Relaxed crystal structures

Ag2BeSnO4 (I-4), relaxed in r2SCAN+rVV10:
{"group": "I-4", "cell": {"a": 5.044, "c": 8.025}, "sites": [["Sn", "2a", 0, 0, 0], ["Be", "2c", 0, 0.5, 0.25], ["Ag", "2b", 0, 0, 0.5], ["Ag", "2d", 0, 0.5, 0.75], ["O", "8g", 0.1575, 0.2775, 0.1388]]}

Ag2BeO4 (P4/nmm), relaxed in r2SCAN+rVV10:
{"group": "P4/nmm", "origin": 2, "cell": {"a": 6.767, "c": 3.59}, "sites": [["Be", "2a", 0.75, 0.25, 0], ["Ag", "4e", 0, 0, 0.5], ["O", "8i", 0.25, 0.5409, 0.2173]]}

BeAu2O4 (P4/nmm), relaxed in r2SCAN+rVV10:
{"group": "P4/nmm", "origin": 2, "cell": {"a": 6.676, "c": 3.789}, "sites": [["Be", "2a", 0.75, 0.25, 0], ["Au", "4e", 0, 0, 0.5], ["O", "8i", 0.25, 0.5435, 0.2232]]}

Ag2O3 (Fdd2), relaxed in r2SCAN+rVV10:
{"group": "Fdd2", "cell": {"a": 12.908, "b": 10.479, "c": 3.619}, "sites": [["Ag", "16b", 0.0466, 0.1321, 0], ["O", "16b", 0.1676, 0.0176, 0.134], ["O", "8a", 0, 0, 0.6554]]}

AgBeAuO4 (Cmme), relaxed in r2SCAN+rVV10:
{"group": "Cmme", "cell": {"a": 9.508, "b": 9.487, "c": 3.703}, "sites": [["Be", "4a", 0.25, 0, 0], ["Ag", "4d", 0, 0, 0.5], ["Au", "4f", 0.25, 0.25, 0.5], ["O", "16o", 0.1469, 0.1045, 0.2206]]}

AgBe4Au7O16 (C2/m), relaxed in r2SCAN+rVV10:
{"group": "I2/m", "cell": {"a": 9.452, "b": 9.459, "c": 7.535, "beta": 89.89}, "sites": [["Ag", "2a", 0, 0, 0], ["Au", "2b", 0, 0.5, 0], ["Au", "2d", 0.5, 0, 0], ["Au", "2c", 0.5, 0.5, 0], ["Au", "8j", 0.2501, 0.2504, -0.0008], ["Be", "8j", 0.0008, 0.2498, 0.2492], ["O", "8j", 0.1047, 0.1474, 0.1379], ["O", "8j", 0.6028, 0.3539, 0.1398], ["O", "8j", 0.3966, 0.1471, 0.1379], ["O", "8j", 0.8968, 0.3534, 0.139]]}

AgBe6Au11O24 (C2/m), relaxed in r2SCAN+rVV10:
{"group": "C2/m", "cell": {"a": 12.087, "b": 9.454, "c": 10.18, "beta": 119.59}, "sites": [["Ag", "2a", 0, 0, 0], ["Au", "4i", 0.3326, 0, 0.333], ["Au", "2b", 0, 0.5, 0], ["Au", "4i", 0.8331, 0, 0.3332], ["Au", "8j", 0.9159, 0.2504, 0.1663], ["Au", "4f", 0.25, 0.25, 0.5], ["Be", "8j", 0.1656, 0.2499, 0.1664], ["Be", "4h", 0, 0.2503, 0.5], ["O", "8j", 0.0569, 0.1475, 0.1617], ["O", "8j", 0.3911, 0.1465, 0.4944], ["O", "8j", 0.7258, 0.1463, 0.8285], ["O", "8j", 0.127, 0.3535, 0.0237], ["O", "8j", 0.4596, 0.3529, 0.3565], ["O", "8j", 0.7936, 0.3533, 0.6901]]}

BeAu2O3(OH)F (Cmcm), relaxed in r2SCAN+rVV10:
{"group": "Cmcm", "cell": {"a": 6.711, "b": 19.606, "c": 6.687}, "sites": [["Be", "4c", 0, 0.249, 0.25], ["Be", "4c", 0, 0.4457, 0.25], ["Au", "16h", 0.2485, 0.346, 0.4979], ["O", "8g", 0.2068, 0.2924, 0.25], ["O", "8f", 0.5, 0.2934, 0.5431], ["O", "8f", 0, 0.3985, 0.456], ["O", "8g", 0.2972, 0.3973, 0.75], ["H", "8g", 0.2333, 0.4445, 0.75], ["F", "8g", 0.1964, 0.4833, 0.25]]}

AgBe6Au11O24 (P-1), relaxed in r2SCAN+rVV10:
{"group": "P-1", "cell": {"a": 7.678, "b": 7.673, "c": 10.18, "alpha": 112.96, "beta": 112.91, "gamma": 75.99}, "sites": [["Ag", "1g", 0, 0.5, 0.5], ["Au", "1a", 0, 0, 0], ["Au", "1e", 0.5, 0.5, 0], ["Au", "1f", 0.5, 0, 0.5], ["Au", "2i", 0.3335, 0.3336, 0.3333], ["Au", "2i", 0.8341, 0.8341, 0.3336], ["Au", "2i", 0.6674, 0.1674, 0.1671], ["Au", "2i", 0.167, 0.6671, 0.1667], ["Be", "2i", 0.9171, 0.418, 0.1674], ["Be", "2i", 0.4172, 0.9171, 0.1667], ["Be", "2i", 0.75, 0.2511, 0.5004], ["O", "2i", 0.9121, 0.2055, 0.162], ["O", "2i", 0.205, 0.9116, 0.1611], ["O", "2i", 0.2457, 0.537, 0.4941], ["O", "2i", 0.5378, 0.2445, 0.4943], ["O", "2i", 0.5771, 0.8709, 0.8278], ["O", "2i", 0.871, 0.5774, 0.8278], ["O", "2i", 0.7734, 0.4801, 0.0235], ["O", "2i", 0.4798, 0.7735, 0.0232], ["O", "2i", 0.1074, 0.8139, 0.357], ["O", "2i", 0.8144, 0.1082, 0.3574], ["O", "2i", 0.4395, 0.146, 0.69], ["O", "2i", 0.1473, 0.4382, 0.6903]]}

AgBe6Au11O24 (Cm), relaxed in r2SCAN+rVV10:
{"group": "Cm", "cell": {"a": 12.159, "b": 9.539, "c": 10.109, "beta": 119.43}, "sites": [["Ag", "2a", 0.106, 0, 0.3313], ["Au", "2a", 0.3327, 0, 0.332], ["Au", "2a", 0.6704, 0, 0.6688], ["Au", "2a", 0.4991, 0, -0.0018], ["Au", "2a", 0.8302, 0, 0.332], ["Au", "2a", 0.1664, 0, 0.6673], ["Au", "4b", 0.9108, 0.2578, 0.1612], ["Au", "4b", 0.084, 0.253, 0.8349], ["Au", "4b", 0.2513, 0.2498, 0.5008], ["Be", "4b", 0.16, 0.2503, 0.1622], ["Be", "4b", 0.8365, 0.2497, 0.8352], ["Be", "4b", 0.0013, 0.2503, 0.5012], ["O", "4b", 0.0441, 0.1596, 0.1448], ["O", "4b", 0.9522, 0.1564, 0.852], ["O", "4b", 0.3929, 0.1473, 0.4945], ["O", "4b", 0.6107, 0.1479, 0.5072], ["O", "4b", 0.7263, 0.1488, 0.8262], ["O", "4b", 0.269, 0.1458, 0.1709], ["O", "4b", 0.1284, 0.358, 0.0237], ["O", "4b", 0.869, 0.3592, 0.9725], ["O", "4b", 0.4555, 0.3511, 0.3525], ["O", "4b", 0.5405, 0.3531, 0.644], ["O", "4b", 0.7934, 0.355, 0.6899], ["O", "4b", 0.2062, 0.3543, 0.3102]]}
